Relaxed structures from a DFT study of a vacancy of Al in AlN (P63mc)

They can include metastable forms, forms that only their symmetry keeps from distorting, and reference structures, such as a clean host or a free molecule. Many lattices were held, and may come from another functional. Learned potentials proposed many of the starting structures, and made any amorphous part.

A supercell with the defect (79 Al and 80 N atoms, net moment 1 μB), relaxed in HSE06:
159
Lattice="-12.4285 0 0 6.2142 -5.3817 9.9579 -1.5536 13.4542 0" pbc="T T T"
Al -12.479 1.816 0.037
Al -9.271 1.816 0.036
Al -6.206 1.801 0
Al -3.116 1.802 0.001
Al -10.875 4.48 0.003
Al -7.759 4.492 0
Al -1.562 4.49 0
Al -12.428 7.163 0.004
Al -9.318 7.165 0.004
Al -3.113 7.168 0
Al -10.884 9.819 0.036
Al -1.545 9.819 0.036
Al -7.771 9.868 0.003
Al -4.658 9.869 0.003
Al -9.289 12.587 0.037
Al -6.215 12.562 0.006
Al -3.14 12.588 0.037
N -7.76 -0.893 1.914
N -4.66 -0.897 1.904
N -1.56 -0.892 1.915
N -9.314 1.797 1.912
N -6.214 1.792 1.901
N -3.107 1.793 1.902
N -0.007 1.798 1.914
N -10.875 4.482 1.902
N -7.766 4.484 1.901
N -4.66 4.483 1.899
N -1.554 4.484 1.901
N -9.32 7.172 1.903
N -6.213 7.176 1.901
N -3.109 7.172 1.901
N 0 7.174 1.903
N -10.875 9.855 1.913
N -7.768 9.867 1.904
N -4.66 9.868 1.904
N -1.553 9.856 1.913
N -10.875 -0.9 2.021
Al -10.875 0.871 2.477
Al -7.768 0.896 2.507
Al -4.66 0.897 2.494
Al -1.554 0.897 2.508
Al -9.323 3.589 2.496
Al -6.213 3.585 2.487
Al -3.106 3.587 2.49
Al 0 3.59 2.499
Al -10.876 6.276 2.491
Al -7.766 6.277 2.488
Al -4.661 6.277 2.487
Al -1.553 6.277 2.49
Al -9.321 8.968 2.493
Al -6.214 8.971 2.486
Al -3.107 8.968 2.492
Al 0 8.968 2.506
Al -10.895 11.67 2.478
Al -7.767 11.661 2.497
Al -4.661 11.662 2.497
Al -1.533 11.67 2.478
N -9.305 -1.804 4.4
N -6.211 -1.79 4.392
N -3.11 -1.79 4.393
N -0.017 -1.804 4.401
N -7.767 0.899 4.401
N -4.66 0.898 4.394
N -1.555 0.9 4.402
N 1.553 0.916 4.399
N -9.322 3.592 4.392
N -6.214 3.584 4.385
N -3.106 3.587 4.389
N -0.002 3.593 4.397
N -7.767 6.277 4.391
N -4.661 6.277 4.391
N -1.553 6.277 4.389
N 1.552 6.277 4.39
N -9.321 8.966 4.388
N -6.214 8.97 4.391
N -3.108 8.966 4.387
N 0 8.966 4.401
Al 1.553 -0.898 4.936
Al -7.769 -0.899 4.982
Al -4.66 -0.896 4.984
Al -1.553 -0.899 4.983
Al -9.325 1.795 4.982
Al -6.214 1.792 4.983
Al -3.107 1.794 4.985
Al 0.003 1.797 4.984
Al -7.767 4.479 4.971
Al -4.661 4.478 4.97
Al -1.555 4.486 4.984
Al 1.554 4.485 4.984
Al -9.326 7.176 4.97
Al -6.214 7.176 4.965
Al -3.103 7.177 4.97
Al -0.001 7.174 4.982
Al -7.774 9.87 4.968
Al -4.655 9.871 4.968
Al -1.556 9.868 4.981
Al 1.555 9.868 4.981
N -6.222 -3.586 6.863
N -3.099 -3.586 6.863
N 0 -3.591 6.884
N 3.107 -3.591 6.883
N -7.766 -0.896 6.884
N -4.66 -0.9 6.885
N -1.555 -0.894 6.884
N 1.553 -0.896 6.863
N -6.212 1.792 6.884
N -3.109 1.794 6.884
N -0.002 1.799 6.886
N 3.11 1.796 6.884
N -7.763 4.479 6.867
N -4.664 4.478 6.865
N -1.557 4.487 6.885
N 1.556 4.487 6.886
N -9.324 7.18 6.866
N -6.214 7.178 6.883
N -3.104 7.18 6.866
N 0 7.173 6.882
Al -7.767 6.278 7.424
Al -4.661 6.278 7.424
Al -6.214 8.975 7.41
Al -6.217 -1.796 7.468
Al -3.104 -1.795 7.468
Al 0.004 -1.79 7.457
Al 3.102 -1.791 7.457
Al -7.768 0.897 7.468
Al -4.66 0.894 7.472
Al -1.553 0.899 7.469
Al 1.553 0.894 7.458
Al -6.214 3.585 7.466
Al -3.111 3.588 7.471
Al 0 3.591 7.473
Al 3.11 3.588 7.471
Al -1.556 6.282 7.47
Al 1.556 6.282 7.47
Al -3.106 8.97 7.463
Al 0 8.969 7.467
Al 3.106 8.97 7.464
N -4.661 -4.227 9.284
N -4.462 6.162 9.298
N 4.462 6.163 9.298
N -1.547 -4.481 9.368
N 1.553 -4.484 9.37
N 4.654 -4.479 9.369
N -6.223 -1.786 9.37
N -3.098 -1.785 9.371
N 0.002 -1.792 9.365
N 3.104 -1.791 9.365
N -4.66 0.892 9.373
N -1.55 0.899 9.371
N 1.551 0.895 9.365
N 4.659 0.898 9.37
N -6.214 3.576 9.37
N -3.105 3.576 9.373
N 0 3.593 9.374
N 3.104 3.578 9.373
N -1.548 6.282 9.371
N 1.547 6.283 9.371
Al 1.553 -0.895 9.954
Al 0.002 1.797 9.956
